Relaxed structures: Pbcm CaNb2O4(010) on P4bm Ba2TiSi2O8(110)

2 cells of CaNb2O4(010) on 1 of Ba2TiSi2O8(110), with [100] along [001]; the film is strained by +3.5% and +2.1% in the plane and −0.8% along its normal. The learned potential PET-MAD placed the film on the substrate, for up to three pairs of terminations. DFT then relaxed up to 6 Å on each side of the interface, with the rest of the substrate held and the rest of the film rigid, and the same atoms of each slab alone.

The interface (12 Ba, 16 Ca, 32 Nb, 112 O, 12 Si and 6 Ti atoms), relaxed in r2SCAN+rVV10:
190
Lattice="5.1564 0 0 0 12.0694 0 0 0 56" pbc="T T F"
O 1.214 6.59 7.305
Ti 2.772 6.101 7.709
O 2.907 4.425 8.206
O 2.868 1.659 8.599
Ba 0.213 9.157 8.598
Si 2.338 3.06 9.05
O 3.31 7.194 9.103
O 3.54 10.735 9.12
O 0.78 3.306 9.208
Ba 4.92 1.054 10.066
O 1.01 7.575 10.448
O 1.158 10.651 10.407
O 3.107 3.345 10.547
Si 2.758 10.568 10.502
Si 2.593 7.548 10.583
Ba 0.072 5.062 10.897
O 3.171 9.005 11.003
O 3.164 6.544 11.687
O 3.374 11.372 11.776
Si 2.618 3.03 12.098
O 1.032 2.993 12.156
Ba 0.12 9.406 12.636
O 3.32 1.706 12.714
O 3.302 4.273 12.911
O 1.063 0 13.54
Ti 2.764 0 13.54
O 1.063 6.035 13.54
Ti 2.764 6.035 13.54
O 3.326 7.75 14.322
O 3.326 10.354 14.322
Ba 5.144 3.017 14.466
O 1.052 9.052 15.039
Si 2.644 9.052 15.011
O 3.326 0.783 15.254
O 3.326 5.252 15.254
O 1.052 1.499 16.557
Si 2.644 1.472 16.557
O 3.251 3.017 16.557
O 1.052 4.535 16.557
Si 2.644 4.563 16.557
Ba 5.144 6.962 16.557
O 3.251 9.052 16.557
Ba 5.144 11.142 16.557
O 3.326 0.783 17.859
O 3.326 5.252 17.859
O 1.052 9.052 18.075
Si 2.644 9.052 18.102
Ba 5.144 3.017 18.647
O 3.326 7.75 18.791
O 3.326 10.354 18.791
O 1.063 0 19.574
Ti 2.764 0 19.574
O 1.063 6.035 19.574
Ti 2.764 6.035 19.574
O 3.367 4.299 20.215
O 3.358 1.7 20.351
Ba 0.07 9.247 20.502
O 1.109 3.03 21.008
Si 2.695 3.04 20.976
O 3.314 11.32 21.32
O 3.148 6.577 21.502
Ba 0.114 5.179 22.261
Ba 5.133 0.938 22.449
O 3.252 9.003 22.365
O 3.354 3.182 22.473
O 0.952 7.665 22.532
Si 2.539 7.549 22.657
Si 2.767 10.569 22.67
O 1.18 10.67 22.841
O 1.231 2.716 23.984
Si 2.79 3.019 24.022
O 3.587 11.024 23.971
O 3.019 7.199 24.205
O 3.712 1.872 24.639
O 3.201 4.455 24.698
O 0.82 5.743 24.827
Ba 0.048 8.94 24.754
Ca 2.611 0.154 25.598
Ca 0.017 3.653 25.591
Ti 2.339 5.98 25.562
O 1.642 7.309 27.015
O 4.037 5.834 27.108
O 1.57 10.462 27.1
O 1.568 1.412 27.249
O 1.595 4.398 27.174
O 4.144 8.911 27.15
O 4.127 11.96 27.199
O 4.134 2.861 27.345
Nb 0.689 5.895 28.379
Nb 3.298 7.402 28.393
Nb 0.694 8.919 28.38
Nb 3.288 10.414 28.413
Nb 0.702 11.923 28.411
Nb 3.295 1.36 28.533
Nb 3.282 4.391 28.506
Nb 0.696 2.866 28.552
O 4.172 5.932 29.677
O 1.547 7.402 29.688
O 4.118 8.896 29.667
O 1.548 10.407 29.716
O 4.179 11.881 29.71
O 1.55 1.32 29.818
O 4.14 2.892 29.817
O 1.545 4.442 29.794
Ca 2.475 2.877 31.324
Ca 2.475 8.912 31.324
Ca 0.527 5.894 31.432
Ca 0.527 11.928 31.432
O 1.46 1.393 33.006
O 1.46 4.36 33.006
O 4.049 5.894 33.029
O 1.46 7.428 33.006
O 1.46 10.395 33.006
O 4.049 11.929 33.029
O 3.996 2.877 33.075
O 3.996 8.911 33.075
Nb 4.875 1.368 34.323
Nb 4.874 4.385 34.323
Nb 2.322 5.894 34.274
Nb 4.875 7.403 34.323
Nb 4.874 10.419 34.323
Nb 2.322 11.929 34.274
Nb 2.321 2.877 34.373
Nb 2.321 8.912 34.373
O 1.46 1.346 35.642
O 4.048 2.877 35.618
O 1.46 4.407 35.641
O 3.995 5.894 35.573
O 1.46 7.381 35.642
O 4.048 8.911 35.618
O 1.46 10.442 35.641
O 3.995 11.929 35.573
Ca 0.526 2.877 37.215
Ca 0.526 8.911 37.215
Ca 2.474 5.894 37.324
Ca 2.474 11.929 37.324
O 1.541 1.394 38.898
O 1.542 4.359 38.897
O 4.109 5.894 38.921
O 1.541 7.429 38.898
O 1.542 10.394 38.897
O 4.109 11.929 38.921
O 4.162 2.876 38.966
O 4.162 8.911 38.966
Nb 3.283 1.369 40.215
Nb 3.284 4.385 40.215
Nb 0.679 5.895 40.165
Nb 3.283 7.403 40.215
Nb 3.284 10.419 40.215
Nb 0.679 11.929 40.165
Nb 0.68 2.877 40.265
Nb 0.68 8.912 40.265
O 1.541 1.346 41.533
O 4.11 2.877 41.51
O 1.542 4.408 41.533
O 4.162 5.894 41.464
O 1.541 7.38 41.533
O 4.11 8.912 41.51
O 1.542 10.442 41.533
O 4.162 11.928 41.464
Ca 2.475 2.877 43.107
Ca 2.475 8.912 43.107
Ca 0.527 5.894 43.215
Ca 0.527 11.928 43.215
O 1.465 1.377 44.781
O 4.003 2.874 44.828
O 1.467 4.376 44.779
O 4.008 5.892 44.793
O 1.465 7.412 44.781
O 4.003 8.909 44.828
O 1.467 10.411 44.779
O 4.008 11.927 44.793
Nb 4.86 1.351 46.074
Nb 2.314 2.874 46.119
Nb 4.861 4.396 46.073
Nb 2.33 5.891 46.106
Nb 4.86 7.386 46.074
Nb 2.314 8.909 46.119
Nb 4.861 10.431 46.073
Nb 2.33 11.926 46.106
O 4.038 5.889 47.303
O 4.038 11.924 47.303
O 1.436 1.361 47.379
O 4.01 2.874 47.398
O 1.438 4.387 47.377
O 1.436 7.396 47.379
O 4.01 8.909 47.398
O 1.438 10.422 47.377
Ca 0.588 2.878 48.702
Ca 0.588 8.913 48.702

The strained slab of Pbcm CaNb2O4(010) alone (16 Ca, 32 Nb and 64 O atoms), relaxed in r2SCAN+rVV10:
112
Lattice="5.1564 0 0 0 12.0694 0 0 0 36" pbc="T T F"
Ca 2.415 5.895 6.519
Ca 2.415 11.93 6.519
O 1.576 1.345 7.899
O 1.576 4.409 7.899
O 4.11 5.895 7.889
O 1.576 7.38 7.899
O 1.576 10.444 7.899
O 4.11 11.929 7.889
O 4.118 2.877 7.973
O 4.118 8.912 7.973
Nb 0.687 5.895 9.15
Nb 0.687 11.929 9.15
Nb 3.291 1.382 9.194
Nb 0.671 2.877 9.155
Nb 3.291 4.373 9.194
Nb 3.291 7.417 9.194
Nb 0.671 8.912 9.155
Nb 3.291 10.408 9.194
O 4.163 5.895 10.425
O 4.163 11.929 10.425
O 1.535 1.358 10.483
O 4.131 2.877 10.465
O 1.535 4.397 10.483
O 1.535 7.393 10.483
O 4.131 8.912 10.465
O 1.535 10.432 10.483
Ca 2.466 2.878 12.054
Ca 2.466 8.913 12.054
Ca 0.518 5.895 12.162
Ca 0.518 11.93 12.162
O 1.45 1.394 13.737
O 1.451 4.362 13.736
O 1.45 7.429 13.737
O 1.451 10.396 13.736
O 3.987 2.878 13.805
O 4.039 5.895 13.76
O 3.987 8.913 13.805
O 4.039 11.93 13.76
Nb 2.312 5.896 15.004
Nb 2.312 11.931 15.004
Nb 4.865 1.37 15.054
Nb 2.312 2.879 15.103
Nb 4.865 4.386 15.054
Nb 4.865 7.404 15.054
Nb 2.312 8.913 15.103
Nb 4.865 10.421 15.054
O 4.038 2.878 16.348
O 3.986 5.895 16.303
O 4.038 8.913 16.348
O 3.986 11.93 16.303
O 1.451 1.348 16.372
O 1.451 4.409 16.372
O 1.451 7.382 16.372
O 1.451 10.443 16.372
Ca 0.517 2.878 17.945
Ca 0.517 8.913 17.945
Ca 2.465 5.896 18.055
Ca 2.465 11.93 18.055
O 1.532 1.395 19.629
O 1.533 4.361 19.627
O 1.532 7.43 19.629
O 1.533 10.395 19.627
O 4.153 2.878 19.697
O 4.1 5.895 19.651
O 4.153 8.912 19.697
O 4.1 11.93 19.651
Nb 3.274 1.37 20.945
Nb 3.275 4.386 20.945
Nb 0.67 5.896 20.895
Nb 3.274 7.405 20.945
Nb 3.275 10.421 20.945
Nb 0.67 11.931 20.895
Nb 0.67 2.879 20.995
Nb 0.67 8.913 20.995
O 4.1 2.878 22.24
O 4.153 5.895 22.194
O 4.1 8.913 22.24
O 4.153 11.93 22.194
O 1.531 1.347 22.263
O 1.533 4.409 22.263
O 1.531 7.382 22.263
O 1.533 10.444 22.263
Ca 2.466 2.878 23.837
Ca 2.466 8.913 23.837
Ca 0.518 5.895 23.945
Ca 0.518 11.93 23.945
O 1.456 1.378 25.511
O 1.458 4.378 25.509
O 3.998 5.894 25.523
O 1.456 7.413 25.511
O 1.458 10.412 25.509
O 3.998 11.928 25.523
O 3.994 2.876 25.559
O 3.994 8.91 25.559
Nb 4.851 1.352 26.804
Nb 2.304 2.876 26.849
Nb 4.852 4.398 26.803
Nb 2.32 5.893 26.836
Nb 4.851 7.387 26.804
Nb 2.304 8.91 26.849
Nb 4.852 10.432 26.803
Nb 2.32 11.928 26.836
O 4.029 5.891 28.033
O 4.029 11.926 28.033
O 1.427 1.362 28.109
O 4 2.875 28.129
O 1.429 4.388 28.107
O 1.427 7.397 28.109
O 4 8.91 28.129
O 1.429 10.423 28.107
Ca 0.578 2.88 29.432
Ca 0.578 8.914 29.432

The interface (12 Ba, 16 Ca, 32 Nb, 112 O, 12 Si and 6 Ti atoms), relaxed in r2SCAN+rVV10:
190
Lattice="5.1564 0 0 0 12.0694 0 0 0 56" pbc="T T F"
O 1.214 6.59 7.239
Ti 2.772 6.101 7.643
O 2.907 4.425 8.14
O 2.868 1.659 8.534
Ba 0.213 9.157 8.532
Si 2.338 3.06 8.985
O 3.31 7.194 9.038
O 0.78 3.306 9.143
O 3.54 10.735 9.054
Ba 4.92 1.054 10.001
O 1.158 10.651 10.341
O 1.01 7.575 10.383
Si 2.758 10.568 10.437
O 3.107 3.345 10.481
Si 2.593 7.548 10.517
Ba 0.072 5.062 10.832
O 3.171 9.005 10.937
O 3.164 6.544 11.621
O 3.374 11.372 11.71
Si 2.618 3.03 12.032
O 1.032 2.993 12.09
O 3.32 1.706 12.649
Ba 0.12 9.406 12.571
O 3.302 4.273 12.845
O 1.063 0 13.474
Ti 2.764 0 13.474
O 1.063 6.035 13.474
Ti 2.764 6.035 13.474
O 3.326 7.75 14.257
O 3.326 10.354 14.257
Ba 5.144 3.017 14.401
Si 2.644 9.052 14.946
O 1.052 9.052 14.973
O 3.326 0.783 15.189
O 3.326 5.252 15.189
O 1.052 1.499 16.491
Si 2.644 1.472 16.491
O 3.251 3.017 16.491
O 1.052 4.535 16.491
Si 2.644 4.563 16.491
Ba 5.144 6.962 16.491
O 3.251 9.052 16.491
Ba 5.144 11.142 16.491
O 3.326 0.783 17.794
O 3.326 5.252 17.794
O 1.052 9.052 18.009
Si 2.644 9.052 18.037
Ba 5.144 3.017 18.582
O 3.326 7.75 18.726
O 3.326 10.354 18.726
O 1.063 0 19.509
Ti 2.764 0 19.509
O 1.063 6.035 19.509
Ti 2.764 6.035 19.509
O 3.367 4.298 20.149
O 3.361 1.699 20.29
Ba 0.07 9.249 20.437
O 1.111 3.027 20.944
Si 2.698 3.04 20.914
O 3.309 11.318 21.254
O 3.146 6.575 21.436
Ba 0.116 5.182 22.18
O 3.251 9 22.3
Ba 5.13 0.935 22.384
O 3.357 3.186 22.412
O 0.949 7.663 22.46
Si 2.536 7.546 22.594
Si 2.758 10.564 22.601
O 1.171 10.659 22.763
O 1.236 2.703 23.915
O 3.574 11.023 23.904
Si 2.792 3.018 23.961
O 3.011 7.197 24.142
O 3.72 1.878 24.582
O 3.185 4.456 24.647
O 0.802 5.758 24.747
Ba 0.031 8.926 24.678
Ca 2.611 0.152 25.534
Ca 0.025 3.666 25.507
Ti 2.309 5.978 25.508
O 1.642 7.352 26.934
O 1.574 10.53 27.043
O 1.557 1.456 27.15
O 1.595 4.477 27.097
O 4.062 5.884 27.066
O 4.161 8.988 27.095
O 4.136 11.998 27.149
O 4.149 2.942 27.278
Nb 3.31 7.466 28.294
Nb 0.728 8.976 28.305
Nb 3.292 1.427 28.41
Nb 3.265 4.447 28.448
Nb 0.7 5.96 28.351
Nb 3.273 10.469 28.369
Nb 0.707 11.99 28.383
Nb 0.728 2.915 28.467
O 1.615 7.477 29.553
O 1.542 10.449 29.614
O 1.599 1.398 29.677
O 1.549 4.484 29.682
O 4.133 6 29.686
O 4.149 8.942 29.652
O 4.13 11.978 29.714
O 4.134 2.924 29.777
Ca 5.075 4.449 31.262
Ca 5.075 10.484 31.262
Ca 3.127 1.432 31.37
Ca 3.127 7.467 31.37
O 4.059 2.966 32.944
O 4.06 5.933 32.944
O 4.059 9 32.944
O 4.06 11.968 32.944
O 1.492 1.432 32.967
O 1.439 4.449 33.013
O 1.492 7.467 32.967
O 1.439 10.484 33.013
Nb 4.921 1.432 34.212
Nb 4.921 7.467 34.212
Nb 2.317 2.941 34.261
Nb 4.921 4.45 34.311
Nb 2.317 5.957 34.262
Nb 2.317 8.976 34.261
Nb 4.921 10.485 34.311
Nb 2.317 11.992 34.262
O 1.438 1.432 35.511
O 1.438 7.467 35.511
O 4.059 2.919 35.58
O 1.491 4.449 35.556
O 4.06 5.98 35.579
O 4.059 8.954 35.58
O 1.491 10.484 35.556
O 4.06 12.015 35.579
Ca 3.126 4.449 37.153
Ca 3.126 10.484 37.153
Ca 5.074 1.432 37.262
Ca 5.074 7.467 37.262
O 4.141 2.966 38.837
O 4.142 5.932 38.835
O 4.141 9.001 38.837
O 4.142 11.967 38.835
O 1.552 1.432 38.859
O 1.605 4.449 38.904
O 1.552 7.467 38.859
O 1.605 10.484 38.904
Nb 3.279 1.433 40.103
Nb 3.279 7.467 40.103
Nb 0.726 2.942 40.153
Nb 3.279 4.45 40.203
Nb 0.727 5.957 40.153
Nb 0.726 8.976 40.153
Nb 3.279 10.485 40.203
Nb 0.727 11.992 40.153
O 1.605 1.432 41.402
O 1.553 4.45 41.448
O 1.605 7.467 41.402
O 1.553 10.484 41.448
O 4.14 2.918 41.471
O 4.142 5.98 41.471
O 4.14 8.953 41.471
O 4.142 12.015 41.471
Ca 5.075 4.449 43.045
Ca 5.075 10.484 43.045
Ca 3.127 1.432 43.153
Ca 3.127 7.467 43.153
O 1.526 1.431 44.749
O 4.053 2.986 44.705
O 4.052 5.913 44.705
O 1.526 7.466 44.749
O 4.053 9.021 44.705
O 4.052 11.948 44.705
O 1.448 4.448 44.801
O 1.448 10.483 44.801
Nb 4.935 1.431 45.921
Nb 4.935 7.465 45.921
Nb 2.326 2.957 46.058
Nb 4.924 4.447 46.1
Nb 2.325 5.937 46.058
Nb 2.326 8.992 46.058
Nb 4.924 10.482 46.1
Nb 2.325 11.972 46.058
O 1.435 1.43 47.3
O 4.085 2.875 47.29
O 1.47 4.446 47.301
O 4.086 6.02 47.291
O 1.435 7.464 47.3
O 4.085 8.91 47.29
O 1.47 10.48 47.301
O 4.086 12.054 47.291
Ca 4.908 1.433 48.764
Ca 4.908 7.468 48.764

The strained slab of Pbcm CaNb2O4(010) alone (16 Ca, 32 Nb and 64 O atoms), relaxed in r2SCAN+rVV10:
112
Lattice="5.1564 0 0 0 12.0694 0 0 0 36" pbc="T T F"
Ca 2.422 11.977 6.443
Ca 5.003 4.465 6.458
O 1.57 1.414 7.831
O 1.567 10.539 7.846
O 4.16 2.99 7.861
O 1.534 4.452 7.862
O 4.15 5.912 7.853
O 1.536 7.459 7.891
O 4.124 9.019 7.916
O 4.115 11.993 7.852
Nb 3.268 7.487 9.045
Nb 3.294 1.457 9.09
Nb 0.72 2.927 9.136
Nb 0.715 6.002 9.14
Nb 0.693 8.97 9.084
Nb 3.263 10.472 9.15
Nb 0.691 12.007 9.131
Nb 3.246 4.462 9.152
O 1.604 1.436 10.367
O 4.131 2.93 10.443
O 1.538 4.453 10.401
O 4.114 5.992 10.428
O 1.604 7.495 10.362
O 4.128 8.957 10.431
O 1.524 10.486 10.377
O 4.119 12.025 10.438
Ca 5.066 4.453 11.996
Ca 5.066 10.488 11.996
Ca 3.118 1.435 12.104
Ca 3.118 7.47 12.104
O 1.483 1.435 13.701
O 4.05 2.969 13.678
O 1.431 4.453 13.747
O 4.051 5.936 13.678
O 1.483 7.47 13.701
O 4.05 9.004 13.678
O 1.431 10.487 13.747
O 4.051 11.971 13.678
Nb 4.912 1.436 14.946
Nb 4.912 7.47 14.946
Nb 2.309 2.944 14.995
Nb 4.912 4.453 15.045
Nb 2.308 5.961 14.996
Nb 2.309 8.979 14.995
Nb 4.912 10.488 15.045
Nb 2.308 11.995 14.996
O 1.429 1.435 16.245
O 1.429 7.47 16.245
O 4.05 2.922 16.314
O 1.482 4.453 16.29
O 4.051 5.983 16.313
O 4.05 8.957 16.314
O 1.482 10.487 16.29
O 4.051 12.018 16.313
Ca 3.117 4.453 17.887
Ca 3.117 10.487 17.887
Ca 5.065 1.435 17.996
Ca 5.065 7.47 17.996
O 1.544 1.435 19.593
O 4.132 2.97 19.57
O 1.596 4.452 19.638
O 4.133 5.935 19.569
O 1.544 7.47 19.593
O 4.132 9.005 19.57
O 1.596 10.487 19.638
O 4.133 11.97 19.569
Nb 3.27 1.436 20.837
Nb 3.27 7.471 20.837
Nb 0.717 2.945 20.887
Nb 3.27 4.453 20.937
Nb 0.718 5.961 20.887
Nb 0.717 8.979 20.887
Nb 3.27 10.488 20.937
Nb 0.718 11.995 20.887
O 1.597 1.435 22.136
O 1.597 7.47 22.136
O 4.131 2.922 22.205
O 1.544 4.453 22.182
O 4.133 5.984 22.205
O 4.131 8.956 22.205
O 1.544 10.488 22.182
O 4.133 12.018 22.205
Ca 5.066 4.453 23.779
Ca 5.066 10.488 23.779
Ca 3.118 1.435 23.887
Ca 3.118 7.47 23.887
O 4.045 2.989 25.438
O 4.043 5.916 25.439
O 4.045 9.024 25.438
O 4.043 11.951 25.439
O 1.517 1.435 25.483
O 1.439 4.452 25.535
O 1.517 7.469 25.483
O 1.439 10.486 25.535
Nb 4.926 1.434 26.655
Nb 4.926 7.468 26.655
Nb 2.317 2.961 26.792
Nb 4.915 4.451 26.834
Nb 2.316 5.941 26.792
Nb 2.317 8.995 26.792
Nb 4.915 10.486 26.834
Nb 2.316 11.975 26.792
O 1.426 1.433 28.034
O 4.076 2.879 28.024
O 1.461 4.449 28.035
O 4.077 6.023 28.025
O 1.426 7.468 28.034
O 4.076 8.914 28.024
O 1.461 10.484 28.035
O 4.077 12.058 28.025
Ca 4.899 1.436 29.497
Ca 4.899 7.471 29.497
